Relaxed point defects in AuPt7Sb16 (R-3)

Each is one defect in a periodic cell, named by the atoms that it adds and removes. Nearby atoms may have rearranged, and its site needn't be the most stable one. Unless it was free, the lattice is the bulk crystal's, which may come from another functional.

One Pt vacancy (Au4Pt27Sb64), relaxed in r2SCAN+rVV10:
95
Lattice="-9.1947 -5.3085 7.523 0 10.6171 7.523 -9.1947 5.3085 -7.523" pbc="T T T"
Pt -9.195 2.654 -3.762
Pt -6.896 6.633 -3.751
Sb -9.183 5.305 -3.307
Sb -10.332 8.627 -2.353
Sb -11.504 2.601 -2.341
Sb -5.768 4.63 -2.34
Sb -12.618 5.919 -1.456
Sb -8.058 2.013 -1.421
Sb -6.947 7.975 -1.435
Sb -9.198 5.311 -0.489
Au -18.341 0.01 0.01
Pt -4.597 0 0
Pt -11.505 3.988 -0.008
Pt -6.908 3.972 0.005
Pt -2.301 3.979 -0.004
Pt -9.195 7.963 0
Au -4.602 7.964 0.008
Pt -6.884 11.938 0.008
Pt -11.481 11.954 -0.005
Sb -13.841 2.612 0.375
Sb -4.6 2.65 0.474
Sb -9.191 10.614 0.489
Sb -6.85 0.007 1.434
Sb -15.799 0.099 1.42
Sb -10.41 2.014 1.423
Sb -1.141 2.035 1.429
Sb -14.958 5.929 1.438
Sb -5.784 5.926 1.442
Sb -11.442 7.951 1.435
Sb -10.332 13.912 1.421
Sb -5.772 10.006 1.456
Sb -3.421 -0.648 2.329
Sb -17.221 3.326 2.349
Sb -8.075 3.302 2.343
Sb -11.5 5.292 2.338
Sb -12.621 11.295 2.34
Sb -6.886 13.324 2.341
Sb -12.802 -0.665 2.368
Sb -2.294 5.303 2.352
Sb -8.057 7.299 2.353
Sb -13.797 2.657 3.228
Sb -4.596 2.652 3.283
Sb -9.206 10.62 3.307
Pt -4.598 -2.621 3.718
Pt -9.195 -2.654 3.762
Pt -11.513 1.314 3.76
Pt -6.9 1.332 3.762
Pt -2.284 1.335 3.751
Pt -18.379 5.312 3.763
Pt -13.792 5.309 3.762
Pt -9.205 5.305 3.76
Pt -4.597 5.309 3.762
Pt -16.071 9.303 3.763
Pt -11.494 9.293 3.751
Pt -6.91 9.282 3.772
Pt -4.596 13.238 3.805
Sb -9.212 0.003 4.223
Sb -4.598 7.965 4.24
Sb -13.787 7.96 4.295
Sb -11.484 -2.661 5.175
Sb -5.752 -0.656 5.155
Sb -10.35 3.312 5.173
Sb -16.084 5.325 5.185
Sb -6.901 5.315 5.172
Sb -10.363 7.291 5.174
Sb -1.119 7.315 5.18
Sb -14.782 11.282 5.155
Sb -5.773 11.265 5.194
Sb -7.937 -3.303 6.07
Sb -12.636 0.61 6.074
Sb -6.949 2.661 6.083
Sb -12.626 4.688 6.085
Sb -3.41 4.691 6.081
Sb -17.174 8.603 6.1
Sb -8.054 8.582 6.094
Sb -11.785 10.518 6.104
Sb -2.344 10.61 6.089
Sb -9.206 0.005 7.035
Sb -4.595 7.967 7.049
Sb -13.743 8.005 7.148
Pt -6.901 -1.294 7.519
Pt -9.195 2.654 7.523
Au -4.593 2.653 7.515
Pt -11.488 6.602 7.527
Pt -6.894 6.638 7.527
Au -9.243 10.607 7.513
Sb -9.184 5.304 8.011
Sb -11.441 2.647 8.963
Sb -5.754 4.698 8.972
Sb -10.452 8.612 8.976
Sb -8.04 1.997 9.873
Sb -12.637 5.965 9.891
Sb -6.906 7.97 9.871
Sb -9.178 5.305 10.824
Pt -11.489 3.977 11.284

One Au vacancy (Au3Pt28Sb64), relaxed in r2SCAN+rVV10:
95
Lattice="-9.1947 -5.3085 7.523 0 10.6171 7.523 -9.1947 5.3085 -7.523" pbc="T T T"
Pt -4.597 2.654 -3.762
Sb -9.195 5.309 -3.328
Sb -11.477 2.666 -2.375
Sb -5.765 4.653 -2.375
Sb -10.342 8.607 -2.375
Sb -8.013 2.028 -1.454
Sb -12.627 5.925 -1.454
Sb -6.944 7.973 -1.454
Sb -9.195 5.309 -0.507
Pt -13.776 0.001 0.009
Au -9.195 0 0
Pt -11.492 3.981 -0.01
Pt -6.896 3.982 -0.01
Pt -2.307 3.995 0.009
Pt -9.196 7.962 -0.01
Au -4.597 7.963 0
Pt -11.501 11.93 0.009
Sb -4.6 2.65 0.466
Sb -13.795 2.659 0.466
Sb -9.189 10.617 0.466
Sb -16.13 0.062 1.293
Sb -1.183 1.925 1.293
Sb -10.27 13.938 1.293
Sb -6.852 -0.014 1.449
Sb -10.368 2.036 1.436
Sb -14.975 5.94 1.449
Sb -5.774 5.929 1.436
Sb -11.443 7.961 1.436
Sb -5.757 9.999 1.449
Sb -3.399 -0.694 2.319
Sb -17.291 3.291 2.319
Sb -8.041 3.317 2.347
Sb -11.496 5.305 2.347
Sb -8.047 7.303 2.347
Sb -6.894 13.329 2.319
Sb -12.663 -0.658 2.354
Sb -2.293 5.288 2.354
Sb -12.627 11.296 2.354
Sb -4.593 2.641 3.273
Sb -13.805 2.657 3.273
Sb -9.186 10.627 3.273
Pt -16.093 1.325 3.734
Pt -2.296 1.326 3.734
Pt -9.195 13.274 3.734
Pt -9.194 -2.657 3.789
Pt -4.597 -2.654 3.762
Pt -11.501 1.332 3.757
Pt -6.904 1.323 3.766
Pt -13.792 5.317 3.766
Pt -9.195 5.309 3.762
Pt -4.597 5.3 3.757
Pt 0 5.309 3.762
Pt -16.094 9.291 3.789
Pt -11.486 9.294 3.757
Pt -6.888 9.286 3.766
Pt -2.297 9.292 3.789
Sb -9.204 -0.01 4.25
Sb -13.796 7.976 4.25
Sb -4.584 7.96 4.25
Sb -11.496 -2.712 5.204
Sb -5.762 -0.679 5.169
Sb -10.343 3.314 5.176
Sb -16.096 5.329 5.169
Sb -6.893 5.312 5.176
Sb -10.348 7.3 5.176
Sb -1.098 7.326 5.204
Sb -14.99 11.311 5.204
Sb -5.726 11.275 5.169
Sb -12.632 0.618 6.074
Sb -6.947 2.656 6.087
Sb -12.615 4.688 6.087
Sb -3.414 4.677 6.074
Sb -8.022 8.581 6.087
Sb -11.538 10.631 6.074
Sb -8.119 -3.321 6.23
Sb -17.206 8.692 6.23
Sb -2.259 10.555 6.23
Sb -9.2 0 7.057
Sb -13.789 7.967 7.057
Sb -4.595 7.958 7.057
Pt -6.889 -1.313 7.514
Pt -9.194 2.655 7.533
Au -4.597 2.654 7.523
Pt -16.082 6.622 7.514
Pt -11.493 6.635 7.533
Pt -6.897 6.636 7.533
Pt -4.613 10.616 7.514
Sb -9.195 5.309 8.03
Sb -11.445 2.644 8.977
Sb -5.762 4.692 8.977
Sb -10.377 8.589 8.977
Sb -8.047 2.01 9.898
Sb -12.625 5.964 9.898
Sb -6.912 7.952 9.898
Sb -9.195 5.309 10.851

One Sb vacancy (Au4Pt28Sb63), relaxed in r2SCAN+rVV10:
95
Lattice="-9.1947 -5.3085 7.523 0 10.6171 7.523 -9.1947 5.3085 -7.523" pbc="T T T"
Pt -9.196 2.661 -3.763
Sb -9.192 5.321 -3.288
Sb -11.504 2.671 -2.359
Sb -5.744 4.656 -2.35
Sb -10.338 8.635 -2.34
Sb -6.931 7.97 -1.455
Sb -8.017 2.029 -1.445
Sb -12.647 5.966 -1.439
Sb -9.188 5.318 -0.478
Pt -13.799 0.013 -0.005
Pt -11.502 4.007 -0.014
Pt -6.892 3.982 -0.004
Au -13.765 7.974 0.018
Pt -9.146 7.958 0.018
Au -4.601 7.964 -0.004
Pt -11.497 11.935 0.008
Sb -13.797 2.675 0.46
Sb -4.586 2.66 0.501
Sb -9.186 10.614 0.48
Sb -16.041 0.004 1.437
Sb -6.866 -0.021 1.374
Sb -10.374 2.06 1.426
Sb -1.168 2.058 1.446
Sb -14.988 5.987 1.382
Sb -5.768 9.997 1.438
Sb -10.384 13.895 1.443
Sb -5.761 5.917 1.462
Sb -11.37 7.997 1.463
Sb -12.648 -0.65 2.346
Sb -17.229 3.338 2.348
Sb -8.024 3.305 2.342
Sb -3.458 -0.652 2.358
Sb -11.474 5.328 2.351
Sb -2.303 5.303 2.365
Sb -8.029 7.274 2.392
Sb -12.668 11.265 2.351
Sb -6.896 13.275 2.35
Sb -4.63 2.639 3.333
Sb -13.784 2.676 3.268
Sb -9.189 10.621 3.293
Pt -11.491 1.339 3.75
Pt -6.902 1.293 3.664
Pt -13.792 5.332 3.727
Pt -13.792 -2.647 3.761
Pt -9.201 -2.638 3.761
Pt -4.615 -2.633 3.763
Pt -16.083 1.34 3.75
Pt -2.297 1.337 3.764
Pt -18.384 5.319 3.765
Pt -9.168 5.281 3.778
Pt -4.61 5.279 3.784
Pt -11.472 9.292 3.784
Pt -6.892 9.289 3.762
Pt -2.313 9.29 3.786
Sb -9.183 0.026 4.218
Sb -4.627 7.922 4.248
Sb -13.789 7.973 4.223
Sb -11.493 -2.637 5.178
Sb -5.78 -0.596 5.164
Sb -10.272 3.289 5.185
Sb -16.076 5.32 5.163
Sb -10.336 7.277 5.165
Sb -1.158 7.299 5.182
Sb -14.951 11.294 5.165
Sb -5.74 11.277 5.17
Sb -6.903 4.904 5.314
Sb -12.586 4.676 6.048
Sb -8.024 -3.255 6.081
Sb -12.607 0.63 6.076
Sb -3.441 4.668 6.109
Sb -7.996 8.525 6.067
Sb -17.221 8.586 6.084
Sb -11.556 10.635 6.083
Sb -2.344 10.628 6.093
Sb -9.157 0.073 7.026
Sb -13.79 7.969 7.036
Sb -4.612 7.944 7.056
Au -9.194 -5.296 7.529
Pt -11.471 -1.301 7.522
Pt -6.9 -1.31 7.514
Pt -16.086 6.64 7.522
Pt -11.499 6.635 7.52
Pt -6.902 6.598 7.518
Au -9.21 10.6 7.49
Pt -4.594 10.611 7.518
Pt -9.266 2.675 7.574
Sb -9.216 5.297 7.999
Sb -5.795 4.641 8.926
Sb -11.48 2.668 9.004
Sb -10.378 8.589 8.957
Sb -8.064 2.01 9.865
Sb -12.643 5.972 9.88
Sb -6.901 7.951 9.864
Sb -9.201 5.323 10.816
Pt -6.903 3.987 11.285
